Relaxed point defects in Mg2SnGeP4 (I-4)

Each is one defect in a periodic cell, named by the atoms that it adds and removes. Nearby atoms may have rearranged, and its site needn't be the most stable one. Unless it was free, the lattice is the bulk crystal's, which may come from another functional.

Mn in place of one Ge atom (Ge5Mg12MnP24Sn6, charge -2, atomic moments summing to 4.3 μB), loosely relaxed in r2SCAN:
48
Lattice="2.9134 -8.7402 -5.5407 2.9134 8.7402 -5.5407 8.7402 -2.9134 5.5407" pbc="T T T"
Mg 5.829 0 -11.068
Mg 5.866 -2.969 -8.333
Ge 8.744 -0.036 -8.31
Mg 5.799 2.915 -8.239
P 4.278 -4.481 -6.975
P 7.403 -1.422 -7.001
P 4.285 1.328 -6.925
Sn 5.803 -5.905 -5.535
Mg 8.805 -2.951 -5.541
Sn 5.915 -0.029 -5.529
Sn 11.653 -0.005 -5.534
Mg 8.707 2.858 -5.543
Mg 2.925 2.977 -5.543
Sn 5.758 5.854 -5.542
P 7.162 -4.296 -4.115
P 4.472 -1.549 -4.108
P 10.316 -1.547 -4.055
P 7.22 1.484 -4.112
P 4.458 4.32 -4.141
P 4.422 -7.377 -4.018
P 13.062 -4.293 -4.037
Mg 8.742 -5.832 -2.821
Ge 5.815 -2.93 -2.782
Ge 11.69 -2.918 -2.753
Mg 2.934 0.025 -2.777
Mg 8.732 0.009 -2.805
Mn 5.834 2.912 -2.774
Mg 8.721 5.817 -2.735
P 7.22 -7.388 -1.475
P 10.271 -4.274 -1.463
P 7.186 -1.552 -1.463
P 1.353 -1.509 -1.506
P 10.269 1.567 -1.473
P 10.292 -10.093 -1.45
P 4.442 -4.247 -1.425
P 4.392 1.54 -1.436
P 7.258 4.29 -1.419
Mg 11.65 -5.827 -0.007
Sn 8.726 -2.902 -0.011
Mg 5.775 0.029 -0.037
Sn 8.765 2.975 -0.005
P 7.357 -4.453 1.419
P 4.281 -1.376 1.441
P 10.102 -1.354 1.423
P 7.399 1.373 1.414
P 10.104 -7.195 1.46
Ge 8.718 -5.812 2.754
Ge 8.742 0.009 2.755

Mn in place of one Ge atom (Ge5Mg12MnP24Sn6, atomic moments summing to 3 μB), relaxed in r2SCAN:
48
Lattice="2.9134 -8.7402 -5.5407 2.9134 8.7402 -5.5407 8.7402 -2.9134 5.5407" pbc="T T T"
Mg 5.854 -2.923 -8.32
Mg 5.816 2.914 -8.291
P 4.292 -4.455 -7.018
P 7.394 -1.373 -6.998
P 4.283 1.353 -6.965
Sn 5.812 -5.856 -5.581
Mg 8.78 -2.937 -5.58
Mg 2.915 -8.728 -5.531
Sn 5.837 -0.023 -5.533
Mg 2.926 2.904 -5.496
Mg 8.716 2.908 -5.48
Sn 5.84 5.826 -5.518
P 4.461 -7.359 -4.075
P 7.186 -4.302 -4.14
P 13.032 -4.27 -4.068
P 4.469 -1.585 -4.106
P 10.3 -1.554 -4.089
P 4.54 4.238 -4.058
P 7.123 1.54 -4.042
Ge 5.831 -8.721 -2.761
Mg 8.733 -5.834 -2.801
Ge 5.829 -2.952 -2.786
Mg 2.869 -0.073 -2.788
Mg 8.737 -0.016 -2.761
Ge 11.655 -2.917 -2.748
Mn 5.847 2.911 -2.689
Ge 11.651 2.892 -2.746
P 4.374 1.537 -1.565
P 10.273 -4.293 -1.456
P 7.179 -1.571 -1.464
P 7.281 4.303 -1.526
P 10.306 -10.067 -1.441
P 7.188 -7.347 -1.432
P 4.46 -4.289 -1.431
P 1.351 -1.574 -1.421
P 10.278 1.532 -1.433
Mg 5.806 0.042 -0.077
Sn 8.728 -8.734 -0.005
Mg 11.643 -5.851 -0.013
Sn 8.728 -2.927 -0.014
Sn 8.765 2.96 -0.02
P 4.284 -1.322 1.436
P 7.386 1.387 1.396
P 10.09 -7.203 1.459
P 7.388 -4.457 1.478
P 10.076 -1.383 1.452
Ge 8.733 0.023 2.749
Mg 5.869 -2.841 2.768

Mn in place of one Ge atom (Ge5Mg12MnP24Sn6, charge +2, atomic moments summing to 1.7 μB), relaxed in r2SCAN:
48
Lattice="2.9134 -8.7402 -5.5407 2.9134 8.7402 -5.5407 8.7402 -2.9134 5.5407" pbc="T T T"
Mg 5.776 -2.899 -8.332
P 4.284 -4.467 -7.007
P 7.371 -1.377 -7.048
P 4.276 1.366 -6.989
Mg 8.726 -2.919 -5.591
Sn 5.822 -0.036 -5.574
Sn 5.816 -5.799 -5.541
Mg 2.916 -2.929 -5.531
Sn 11.64 0.008 -5.536
Mg 2.913 2.9 -5.493
Mg 8.74 2.908 -5.488
P 4.487 -7.374 -4.102
P 7.206 -4.283 -4.109
P 12.985 -4.254 -4.109
P 4.488 -1.566 -4.087
P 10.289 -1.58 -4.116
P 7.103 1.53 -4.038
P 4.562 4.273 -4.039
Ge 5.838 -8.713 -2.759
Mg 2.918 -5.837 -2.777
Mg 8.726 -5.838 -2.768
Ge 5.847 -2.94 -2.767
Mg 2.93 -0.027 -2.786
Mg 8.775 -0.022 -2.761
Mn 5.824 2.9 -2.804
Ge 11.624 -2.922 -2.74
Ge 11.668 2.908 -2.734
P 7.169 4.174 -1.559
P 7.204 -1.569 -1.457
P 4.493 1.653 -1.522
P 10.281 -10.088 -1.441
P 7.182 -7.359 -1.418
P 4.466 -4.297 -1.446
P 10.269 -4.302 -1.435
P 1.384 -1.549 -1.43
P 10.29 1.541 -1.432
Mg 11.649 -11.641 -0.001
Sn 2.951 -2.9 -0.01
Sn 8.738 -2.928 0.01
Mg 5.844 0.018 -0.043
Sn 8.74 2.903 0.006
P 4.278 -1.326 1.432
P 7.375 1.368 1.438
P 10.088 -7.201 1.468
P 7.389 -4.465 1.49
P 10.091 -1.386 1.474
Mg 5.841 -2.863 2.743
Ge 8.729 -0.001 2.77

Fe in place of one Ge atom (FeGe5Mg12P24Sn6, charge -2, atomic moments summing to 3.4 μB), relaxed in r2SCAN:
48
Lattice="2.9134 -8.7402 -5.5407 2.9134 8.7402 -5.5407 8.7402 -2.9134 5.5407" pbc="T T T"
Mg 5.83 -0.003 -11.061
Mg 5.864 -2.985 -8.346
Ge 8.741 -0.035 -8.302
Mg 5.8 2.918 -8.248
P 4.283 -4.479 -6.972
P 7.394 -1.433 -7.013
P 4.285 1.337 -6.928
Sn 5.817 -5.921 -5.55
Mg 8.8 -2.961 -5.558
Mg 2.918 -2.916 -5.538
Sn 5.928 -0.012 -5.537
Sn 11.643 -0.008 -5.546
Mg 8.694 2.86 -5.521
Mg 2.939 2.979 -5.526
Sn 5.749 5.841 -5.545
P 7.162 -4.297 -4.12
P 4.492 -1.545 -4.112
P 10.308 -1.549 -4.062
P 7.17 1.529 -4.074
P 4.501 4.282 -4.102
P 4.428 -7.376 -4.017
P 13.052 -4.296 -4.037
Mg 8.741 -5.833 -2.821
Ge 5.824 -2.931 -2.776
Mg 2.96 0.038 -2.776
Mg 8.722 0.028 -2.815
Fe 5.833 2.918 -2.773
Ge 11.636 2.93 -2.766
Ge 11.686 -2.915 -2.749
Mg 8.701 5.806 -2.742
P 10.283 -10.111 -1.451
P 7.208 -7.373 -1.468
P 10.276 -4.283 -1.458
P 1.365 -1.492 -1.509
P 7.189 -1.54 -1.462
P 4.446 1.573 -1.469
P 10.269 1.558 -1.463
P 7.216 4.254 -1.457
P 4.446 -4.254 -1.426
Sn 8.729 -2.903 -0.015
Mg 5.775 0.035 -0.036
Sn 8.753 2.981 -0.019
P 7.366 -4.457 1.429
P 4.27 -1.375 1.435
P 10.1 -1.352 1.428
P 7.408 1.37 1.417
P 10.09 -7.194 1.457
Ge 8.741 0.004 2.769

Fe in place of one Ge atom (FeGe5Mg12P24Sn6, atomic moments summing to 3.5 μB), relaxed in r2SCAN:
48
Lattice="2.9134 -8.7402 -5.5407 2.9134 8.7402 -5.5407 8.7402 -2.9134 5.5407" pbc="T T T"
Mg 5.806 -2.884 -8.333
Mg 5.821 2.906 -8.286
P 4.267 -4.444 -7.02
P 7.39 -1.376 -7.015
P 4.293 1.348 -6.949
Sn 5.805 -5.831 -5.594
Mg 8.768 -2.942 -5.59
Sn 5.859 -0.028 -5.518
Sn 11.641 0.006 -5.545
Mg 2.946 2.913 -5.475
Mg 8.714 2.884 -5.459
Sn 5.833 5.829 -5.505
P 4.463 -7.354 -4.094
P 7.18 -4.299 -4.133
P 13.012 -4.255 -4.098
P 4.477 -1.584 -4.092
P 10.309 -1.572 -4.102
P 7.167 1.479 -3.995
P 4.498 4.301 -4.007
Ge 5.829 -8.713 -2.768
Mg 8.732 -5.83 -2.8
Ge 5.827 -2.957 -2.767
Mg 2.896 -0.05 -2.78
Mg 8.781 -0.048 -2.764
Fe 5.84 2.902 -2.78
Ge 11.658 -2.917 -2.748
Ge 11.661 2.889 -2.744
P 4.417 1.587 -1.564
P 10.288 -10.072 -1.455
P 10.274 -4.29 -1.452
P 7.187 -1.574 -1.457
P 7.221 4.26 -1.543
P 7.187 -7.347 -1.432
P 4.456 -4.301 -1.407
P 1.365 -1.567 -1.427
P 10.298 1.527 -1.425
Mg 5.818 0.047 -0.085
Mg 11.654 -11.635 -0.007
Mg 11.639 -5.842 -0.001
Sn 8.73 -2.932 -0.003
Sn 8.756 2.95 -0.043
P 4.285 -1.314 1.428
P 7.381 1.391 1.395
P 10.097 -7.209 1.462
P 7.389 -4.467 1.484
P 10.083 -1.381 1.456
Ge 8.725 0.019 2.743
Mg 5.843 -2.865 2.762

Fe in place of one Ge atom (FeGe5Mg12P24Sn6, charge +2, atomic moments summing to 1.9 μB), loosely relaxed in r2SCAN:
48
Lattice="2.9134 -8.7402 -5.5407 2.9134 8.7402 -5.5407 8.7402 -2.9134 5.5407" pbc="T T T"
Mg 5.785 -2.886 -8.336
P 4.287 -4.459 -7.023
P 7.369 -1.35 -7.037
P 4.28 1.366 -7.005
Mg 8.726 -2.917 -5.597
Sn 5.785 -0.036 -5.56
Sn 5.815 -5.774 -5.54
Mg 2.911 -2.911 -5.535
Mg 2.922 2.885 -5.496
Mg 8.734 2.919 -5.481
P 4.487 -7.368 -4.135
P 7.225 -4.292 -4.105
P 12.978 -4.259 -4.13
P 4.484 -1.566 -4.061
P 10.282 -1.565 -4.132
P 7.055 1.573 -3.992
P 4.607 4.229 -3.993
Ge 5.83 -8.709 -2.783
Mg 2.917 -5.833 -2.799
Ge 5.857 -2.943 -2.766
Ge 11.624 -2.913 -2.764
Mg 2.925 -0.035 -2.763
Mg 8.775 -0.031 -2.756
Fe 5.825 2.901 -2.803
Mg 8.724 -5.835 -2.734
P 4.555 1.698 -1.557
P 7.117 4.123 -1.584
P 4.471 -4.31 -1.455
P 7.209 -1.571 -1.454
P 10.268 -10.081 -1.438
P 7.164 -7.374 -1.41
P 10.281 -4.277 -1.438
P 1.371 -1.573 -1.414
P 10.297 1.549 -1.442
Sn 8.735 -8.725 0.01
Sn 2.969 -2.906 -0.018
Sn 8.752 -2.923 0.023
Mg 5.848 -0.004 -0.038
Sn 8.735 2.869 0.014
P 4.283 -1.342 1.446
P 10.106 -7.198 1.453
P 7.383 -4.457 1.49
P 10.103 -1.38 1.493
P 7.348 1.367 1.456
Ge 8.763 -5.836 2.773
Mg 5.837 -2.879 2.754
Ge 8.722 -0.008 2.771
Mg 8.732 -2.902 5.526

Fe in place of one Ge atom (FeGe5Mg12P24Sn6, charge -4, atomic moments summing to 2.4 μB), relaxed in r2SCAN:
48
Lattice="2.9134 -8.7402 -5.5407 2.9134 8.7402 -5.5407 8.7402 -2.9134 5.5407" pbc="T T T"
Mg 5.822 -0.009 -11.06
Mg 5.887 -3.002 -8.361
Ge 8.745 -0.04 -8.331
Mg 5.807 2.914 -8.228
P 4.294 -4.492 -6.981
P 7.4 -1.434 -7.02
P 4.295 1.327 -6.924
Mg 8.81 -2.97 -5.574
Sn 5.827 -5.949 -5.548
Mg 2.918 -2.929 -5.543
Sn 5.964 0.002 -5.514
Mg 8.675 2.877 -5.526
Mg 2.94 2.981 -5.538
Sn 5.714 5.815 -5.528
P 7.172 -4.303 -4.137
P 4.47 -1.529 -4.125
P 10.312 -1.546 -4.075
P 4.502 4.228 -4.077
P 4.399 -7.373 -4.006
P 13.075 -4.313 -4.037
P 7.169 1.57 -4.046
Mg 8.731 -5.828 -2.813
Ge 5.817 -2.921 -2.803
Ge 11.691 -2.925 -2.756
Mg 2.964 0.045 -2.776
Mg 8.734 0.047 -2.84
Fe 5.832 2.912 -2.76
Mg 8.685 5.812 -2.718
P 7.205 -7.367 -1.461
P 1.368 -1.477 -1.517
P 7.221 -1.527 -1.492
P 4.466 1.57 -1.493
P 10.262 1.569 -1.455
P 7.202 4.24 -1.483
P 10.282 -10.108 -1.437
P 10.25 -4.284 -1.436
P 4.441 -4.228 -1.429
Mg 5.782 0.022 -0.055
Sn 8.756 -8.726 0.021
Sn 8.7 -2.906 0.007
Sn 8.736 2.989 -0.013
P 4.287 -1.398 1.419
P 10.107 -1.354 1.425
P 7.387 1.367 1.432
P 10.139 -7.203 1.491
P 7.311 -4.425 1.455
Ge 8.716 -5.791 2.755
Ge 8.73 -0.003 2.759

Fe in place of one Ge atom (FeGe5Mg12P24Sn6, charge -3, atomic moments summing to 2.8 μB), relaxed in r2SCAN:
48
Lattice="2.9134 -8.7402 -5.5407 2.9134 8.7402 -5.5407 8.7402 -2.9134 5.5407" pbc="T T T"
Mg 5.828 -0.013 -11.047
Mg 5.873 -2.999 -8.349
Ge 8.739 -0.053 -8.308
Mg 5.801 2.93 -8.243
P 4.291 -4.487 -6.96
P 7.397 -1.442 -7.008
P 4.287 1.347 -6.932
Sn 5.839 -5.953 -5.555
Mg 8.807 -2.977 -5.566
Mg 2.925 -2.913 -5.538
Sn 5.955 0.017 -5.53
Sn 11.643 -0.01 -5.547
Mg 8.685 2.864 -5.53
Mg 2.942 2.986 -5.524
Sn 5.705 5.815 -5.542
P 7.166 -4.306 -4.124
P 4.493 -1.527 -4.124
P 10.3 -1.548 -4.065
P 7.174 1.564 -4.055
P 4.5 4.248 -4.074
P 4.422 -7.378 -4.003
P 13.056 -4.307 -4.021
Mg 8.742 -5.835 -2.826
Ge 5.826 -2.922 -2.786
Mg 2.97 0.044 -2.766
Mg 8.716 0.041 -2.832
Fe 5.84 2.92 -2.768
Ge 11.618 2.935 -2.759
Ge 11.688 -2.912 -2.749
Mg 8.691 5.801 -2.735
P 7.206 -7.378 -1.472
P 10.271 -4.286 -1.458
P 1.356 -1.479 -1.521
P 7.2 -1.527 -1.465
P 4.476 1.578 -1.5
P 10.258 1.554 -1.455
P 7.203 4.245 -1.481
P 10.285 -10.124 -1.445
P 4.443 -4.24 -1.43
Sn 8.728 -2.895 -0.018
Mg 5.77 0.041 -0.041
Sn 8.738 3.001 -0.021
P 7.362 -4.449 1.423
P 4.262 -1.391 1.419
P 10.106 -1.356 1.434
P 7.414 1.368 1.423
P 10.082 -7.185 1.458
Ge 8.745 0.002 2.779

Fe in place of one Ge atom (FeGe5Mg12P24Sn6, charge -1, atomic moments summing to 4.1 μB), loosely relaxed in r2SCAN:
48
Lattice="2.9134 -8.7402 -5.5407 2.9134 8.7402 -5.5407 8.7402 -2.9134 5.5407" pbc="T T T"
Mg 5.847 -2.951 -8.332
Ge 8.74 -0.013 -8.315
Mg 5.812 2.911 -8.27
P 4.274 -4.474 -6.991
P 7.388 -1.393 -7.004
P 4.285 1.339 -6.947
Mg 8.784 -2.951 -5.569
Mg 2.913 -8.737 -5.538
Sn 5.814 -5.866 -5.55
Sn 5.875 -0.025 -5.527
Sn 11.651 -0.001 -5.534
Mg 8.707 2.873 -5.511
Mg 2.936 2.953 -5.514
Sn 5.8 5.842 -5.535
P 4.444 -7.369 -4.06
P 7.181 -4.296 -4.114
P 13.038 -4.288 -4.067
P 4.471 -1.56 -4.097
P 10.299 -1.554 -4.08
P 7.165 1.516 -4.063
P 4.51 4.29 -4.084
Mg 8.736 -5.835 -2.794
Ge 5.828 -2.935 -2.779
Ge 11.672 -2.916 -2.759
Mg 2.937 0.01 -2.769
Mg 8.74 0.006 -2.788
Fe 5.831 2.908 -2.777
Mg 8.72 5.827 -2.754
P 10.281 -10.093 -1.451
P 7.198 -7.382 -1.451
P 10.274 -4.274 -1.458
P 7.193 -1.56 -1.46
P 1.368 -1.533 -1.472
P 4.438 1.59 -1.482
P 10.288 1.559 -1.454
P 7.215 4.24 -1.478
P 4.453 -4.267 -1.431
Mg 5.794 0.03 -0.053
Mg 11.649 -5.829 -0.006
Sn 8.733 -2.91 -0.002
Sn 8.749 2.946 -0.011
P 7.368 -4.455 1.443
P 4.285 -1.353 1.437
P 10.101 -1.365 1.443
P 7.383 1.372 1.421
P 10.104 -7.198 1.459
Ge 8.734 -5.819 2.763
Ge 8.733 0.003 2.755

Fe in place of one Ge atom (FeGe5Mg12P24Sn6, charge +1, atomic moments summing to 2.8 μB), relaxed in r2SCAN:
48
Lattice="2.9134 -8.7402 -5.5407 2.9134 8.7402 -5.5407 8.7402 -2.9134 5.5407" pbc="T T T"
Mg 5.833 -2.902 -8.307
Mg 5.827 2.914 -8.299
P 4.293 -4.452 -7.016
P 7.391 -1.358 -6.994
P 4.284 1.361 -6.973
Sn 5.818 -5.82 -5.565
Mg 8.764 -2.928 -5.575
Mg 2.915 -8.723 -5.528
Sn 5.809 -0.022 -5.528
Sn 11.641 0.013 -5.526
Mg 2.917 2.881 -5.485
Mg 8.73 2.924 -5.456
Sn 5.868 5.817 -5.504
P 4.478 -7.357 -4.092
P 7.2 -4.297 -4.119
P 13.019 -4.26 -4.078
P 4.473 -1.585 -4.082
P 10.296 -1.561 -4.092
P 7.084 1.567 -4.003
P 4.565 4.203 -4.021
Ge 5.832 -8.703 -2.751
Mg 8.733 -5.83 -2.767
Ge 5.84 -2.948 -2.767
Mg 2.881 -0.076 -2.764
Ge 11.644 -2.919 -2.738
Mg 8.754 -0.026 -2.74
Fe 5.846 2.909 -2.704
Ge 11.666 2.888 -2.732
P 4.423 1.593 -1.583
P 7.235 4.242 -1.542
P 10.295 -10.067 -1.423
P 7.18 -7.345 -1.404
P 4.47 -4.302 -1.423
P 10.275 -4.288 -1.433
P 1.359 -1.588 -1.387
P 7.185 -1.566 -1.448
P 10.282 1.535 -1.419
Mg 5.824 0.038 -0.058
Mg 11.646 -5.845 0.002
Sn 8.73 -2.928 0.011
Sn 8.76 2.936 0.006
P 7.376 1.383 1.425
P 10.098 -7.202 1.469
P 7.39 -4.455 1.511
P 10.081 -1.39 1.481
P 4.284 -1.318 1.451
Mg 5.861 -2.843 2.784
Ge 8.729 0.011 2.768

Cr in place of one Ge atom (CrGe5Mg12P24Sn6, charge +2), relaxed in r2SCAN:
48
Lattice="2.9134 -8.7402 -5.5407 2.9134 8.7402 -5.5407 8.7402 -2.9134 5.5407" pbc="T T T"
Mg 5.792 -2.888 -8.323
P 4.282 -4.457 -7.021
P 7.386 -1.367 -7.032
P 4.28 1.361 -6.985
Mg 8.75 -2.939 -5.603
Sn 5.79 -0.075 -5.577
Sn 5.785 -5.78 -5.523
Sn 11.643 0.015 -5.532
Mg 2.922 2.895 -5.49
Mg 8.719 2.908 -5.47
P 4.468 -7.371 -4.113
P 7.221 -4.294 -4.11
P 13.007 -4.253 -4.108
P 4.479 -1.577 -4.059
P 10.287 -1.573 -4.128
P 7.046 1.517 -3.981
P 4.594 4.265 -3.999
Ge 5.831 -8.71 -2.777
Mg 2.907 -5.832 -2.783
Ge 5.857 -2.953 -2.764
Ge 11.632 -2.912 -2.765
Mg 2.911 -0.035 -2.775
Mg 8.785 -0.047 -2.756
Cr 5.834 2.91 -2.797
Mg 8.722 -5.837 -2.738
P 4.506 1.687 -1.561
P 7.195 4.144 -1.592
P 7.205 -1.574 -1.455
P 10.271 -10.068 -1.442
P 7.161 -7.368 -1.41
P 4.462 -4.306 -1.445
P 10.281 -4.276 -1.448
P 1.359 -1.56 -1.429
P 10.299 1.545 -1.446
Mg 5.839 0.006 -0.051
Mg 11.642 -11.632 -0.02
Mg 11.641 -5.824 0.003
Sn 2.964 -2.869 -0.034
Sn 8.748 -2.925 0.016
Sn 8.771 2.88 0.032
P 4.289 -1.333 1.447
P 7.352 1.377 1.444
P 10.105 -7.201 1.454
P 7.38 -4.457 1.481
P 10.097 -1.379 1.482
Mg 5.856 -2.859 2.746
Ge 8.758 -5.836 2.766
Ge 8.72 0 2.762

Cr in place of one Ge atom (CrGe5Mg12P24Sn6, atomic moments summing to 1.9 μB), relaxed in r2SCAN:
48
Lattice="2.9134 -8.7402 -5.5407 2.9134 8.7402 -5.5407 8.7402 -2.9134 5.5407" pbc="T T T"
Mg 5.821 -2.933 -8.319
Mg 5.815 2.913 -8.291
P 4.272 -4.473 -6.995
P 7.382 -1.375 -7.019
P 4.279 1.345 -6.97
Mg 8.755 -2.938 -5.58
Sn 5.813 -5.829 -5.539
Sn 5.841 -0.033 -5.547
Sn 11.646 0.002 -5.534
Mg 2.932 2.921 -5.502
Mg 8.721 2.902 -5.508
P 4.454 -7.364 -4.082
P 7.202 -4.295 -4.107
P 13.021 -4.283 -4.086
P 4.473 -1.567 -4.094
P 10.285 -1.558 -4.099
P 7.148 1.521 -4.06
P 4.534 4.286 -4.065
Ge 5.829 -8.735 -2.781
Mg 8.736 -5.836 -2.77
Ge 5.841 -2.935 -2.781
Ge 11.652 -2.916 -2.766
Mg 2.935 -0.005 -2.782
Mg 8.755 -0.006 -2.763
Cr 5.83 2.899 -2.795
Mg 8.723 5.838 -2.773
P 7.198 -1.566 -1.454
P 1.377 -1.542 -1.456
P 4.459 1.614 -1.495
P 7.188 4.206 -1.501
P 10.271 -10.098 -1.445
P 7.186 -7.377 -1.438
P 4.461 -4.273 -1.444
P 10.276 -4.273 -1.449
P 10.299 1.553 -1.44
Mg 11.644 -5.832 -0.003
Sn 2.924 -2.891 -0.009
Sn 8.738 -2.915 0.007
Mg 5.825 0.026 -0.049
Sn 8.749 2.914 0.003
P 4.29 -1.339 1.434
P 7.377 1.369 1.44
P 10.098 -7.198 1.458
P 7.374 -4.454 1.462
P 10.098 -1.371 1.46
Ge 8.744 -5.823 2.772
Ge 8.727 -0.007 2.767
Mg 8.74 -2.91 5.538

Cr in place of one Ge atom (CrGe5Mg12P24Sn6, charge -2, atomic moments summing to 3.1 μB), loosely relaxed in r2SCAN:
48
Lattice="2.9134 -8.7402 -5.5407 2.9134 8.7402 -5.5407 8.7402 -2.9134 5.5407" pbc="T T T"
Mg 5.846 -2.915 -8.316
Ge 8.746 -0.01 -8.309
Mg 5.799 2.909 -8.23
P 4.268 -4.461 -6.998
P 7.415 -1.398 -6.994
P 4.292 1.321 -6.905
Sn 5.788 -5.904 -5.577
Mg 8.805 -2.981 -5.587
Mg 2.915 -8.729 -5.533
Sn 5.922 -0.029 -5.486
Sn 11.644 -0.003 -5.536
Mg 8.692 2.864 -5.501
Mg 2.964 2.963 -5.485
Sn 5.763 5.849 -5.495
P 7.159 -4.31 -4.14
P 13.054 -4.274 -4.054
P 4.459 -1.568 -4.108
P 10.309 -1.572 -4.081
P 4.421 -7.366 -4.027
P 7.236 1.471 -4.036
P 4.458 4.339 -4.046
Mg 8.737 -5.83 -2.828
Ge 5.807 -2.951 -2.788
Ge 11.689 -2.912 -2.752
Mg 2.889 -0.026 -2.785
Mg 8.762 -0.031 -2.788
Ge 11.638 2.903 -2.773
Cr 5.838 2.902 -2.749
P 10.306 -10.062 -1.453
P 7.211 -7.366 -1.458
P 10.264 -4.27 -1.467
P 7.181 -1.575 -1.469
P 1.341 -1.54 -1.477
P 4.355 1.526 -1.517
P 10.298 1.529 -1.452
P 7.295 4.301 -1.502
P 4.437 -4.255 -1.404
Mg 5.778 0.052 -0.093
Mg 11.635 -5.832 -0.015
Sn 8.721 -2.911 -0.006
Sn 8.781 2.98 -0.043
P 7.366 -4.463 1.441
P 10.093 -1.36 1.43
P 4.291 -1.335 1.431
P 7.389 1.393 1.378
P 10.105 -7.208 1.461
Ge 8.732 0.034 2.73
Mg 5.845 -2.872 2.781

Cr in place of one Ge atom (CrGe5Mg12P24Sn6, charge -4, atomic moments summing to 3.2 μB), loosely relaxed in r2SCAN:
48
Lattice="2.9134 -8.7402 -5.5407 2.9134 8.7402 -5.5407 8.7402 -2.9134 5.5407" pbc="T T T"
Mg 5.818 -0.004 -11.056
Mg 5.911 -2.998 -8.343
Ge 8.765 -0.055 -8.33
Mg 5.792 2.899 -8.211
P 4.294 -4.476 -6.993
P 7.431 -1.46 -6.998
P 4.275 1.314 -6.904
Mg 8.715 2.884 -5.579
Sn 5.736 5.851 -5.562
Sn 5.764 -5.938 -5.514
Mg 8.815 -2.959 -5.511
Mg 2.918 -2.927 -5.548
Sn 5.964 -0.022 -5.54
P 4.468 4.287 -4.17
P 7.147 -4.306 -4.119
P 4.47 -1.524 -4.124
P 7.225 1.537 -4.138
P 4.367 -7.382 -3.973
P 13.076 -4.299 -4.001
P 10.339 -1.532 -4.05
Mg 8.729 -5.839 -2.81
Ge 5.81 -2.915 -2.807
Mg 2.948 0.058 -2.776
Mg 8.736 0.06 -2.844
Cr 5.822 2.901 -2.769
Ge 11.685 -2.924 -2.738
Mg 8.682 5.78 -2.715
P 10.287 -10.123 -1.466
P 7.245 -7.396 -1.453
P 4.444 -4.228 -1.455
P 1.349 -1.471 -1.527
P 7.204 -1.513 -1.517
P 10.246 1.582 -1.473
P 10.24 -4.276 -1.439
P 4.398 1.548 -1.405
P 7.226 4.266 -1.387
Sn 8.797 -8.74 0.019
Sn 8.678 -2.878 -0.004
Mg 5.779 0.015 -0.034
Mg 11.65 0.083 -0.03
Sn 8.763 2.983 0.012
P 7.307 -4.408 1.426
P 4.313 -1.429 1.431
P 10.099 -1.342 1.408
P 7.388 1.361 1.433
P 10.177 -7.228 1.49
Ge 8.714 -5.801 2.72
Ge 8.736 -0.001 2.761

Cr in place of one Ge atom (CrGe5Mg12P24Sn6, charge -3, atomic moments summing to 3.5 μB), loosely relaxed in r2SCAN:
48
Lattice="2.9134 -8.7402 -5.5407 2.9134 8.7402 -5.5407 8.7402 -2.9134 5.5407" pbc="T T T"
Mg 5.826 -0.011 -11.044
Mg 5.895 -3.004 -8.331
Ge 8.749 -0.053 -8.306
Mg 5.791 2.921 -8.207
P 4.282 -4.485 -6.964
P 7.427 -1.458 -7.002
P 4.279 1.316 -6.916
Mg 8.704 2.862 -5.566
Sn 5.798 -5.937 -5.524
Mg 8.816 -2.977 -5.529
Sn 5.946 -0.031 -5.538
Sn 11.661 -0.011 -5.531
Sn 5.721 5.861 -5.544
P 4.452 4.295 -4.168
P 7.147 -4.298 -4.112
P 4.47 -1.532 -4.113
P 7.222 1.507 -4.138
P 4.402 -7.388 -3.978
P 13.078 -4.308 -4.003
P 10.315 -1.547 -4.048
Mg 8.74 -5.834 -2.836
Ge 5.811 -2.917 -2.786
Ge 11.692 -2.922 -2.751
Mg 8.719 0.035 -2.831
Mg 2.957 0.06 -2.778
Cr 5.833 2.914 -2.793
Mg 8.702 5.795 -2.722
P 7.231 -7.395 -1.477
P 10.259 -4.274 -1.463
P 1.347 -1.47 -1.532
P 7.19 -1.527 -1.473
P 10.256 1.57 -1.487
P 10.295 -10.112 -1.443
P 4.441 -4.225 -1.423
P 4.412 1.558 -1.429
P 7.243 4.271 -1.414
Mg 11.653 -5.822 -0.006
Sn 8.717 -2.889 -0.014
Mg 5.774 0.043 -0.032
Mg 11.658 0.069 -0.027
Sn 8.768 2.992 -0.002
P 7.349 -4.451 1.409
P 4.285 -1.387 1.435
P 10.107 -1.346 1.416
P 7.409 1.37 1.422
P 10.108 -7.191 1.468
Ge 8.713 -5.798 2.755
Ge 8.744 0.004 2.765

Cr in place of one Ge atom (CrGe5Mg12P24Sn6, charge -1, atomic moments summing to 2.5 μB), relaxed in r2SCAN:
48
Lattice="2.9134 -8.7402 -5.5407 2.9134 8.7402 -5.5407 8.7402 -2.9134 5.5407" pbc="T T T"
Mg 5.824 0.011 -11.071
Mg 5.879 -2.955 -8.333
Mg 5.807 2.914 -8.262
P 4.291 -4.464 -7.005
P 7.393 -1.379 -7.002
P 4.279 1.332 -6.951
Sn 5.813 -5.885 -5.572
Mg 8.789 -2.942 -5.581
Sn 5.86 -0.029 -5.518
Sn 11.644 0.002 -5.532
Mg 2.95 2.936 -5.499
Mg 8.689 2.89 -5.491
Sn 5.811 5.839 -5.515
P 4.441 -7.36 -4.055
P 7.186 -4.309 -4.138
P 13.049 -4.289 -4.059
P 4.46 -1.584 -4.108
P 10.293 -1.551 -4.079
P 7.133 1.533 -4.051
P 4.551 4.248 -4.065
Ge 5.83 -8.736 -2.768
Mg 8.731 -5.836 -2.794
Ge 5.826 -2.95 -2.795
Ge 11.667 -2.92 -2.76
Mg 2.871 -0.062 -2.792
Mg 8.723 0.007 -2.783
Ge 11.637 2.905 -2.762
Cr 5.854 2.907 -2.671
P 10.272 -4.28 -1.458
P 7.185 -1.572 -1.47
P 4.361 1.509 -1.542
P 7.302 4.331 -1.51
P 10.309 -10.057 -1.441
P 7.19 -7.365 -1.433
P 4.453 -4.264 -1.43
P 1.342 -1.56 -1.444
P 10.281 1.538 -1.441
Mg 5.794 0.038 -0.08
Mg 11.642 -5.848 -0.016
Sn 8.727 -2.915 -0.011
Sn 8.762 2.968 -0.021
P 10.091 -1.371 1.439
P 4.289 -1.326 1.434
P 7.381 1.387 1.399
P 10.095 -7.201 1.464
P 7.373 -4.456 1.452
Ge 8.741 0.026 2.742
Mg 5.869 -2.841 2.765
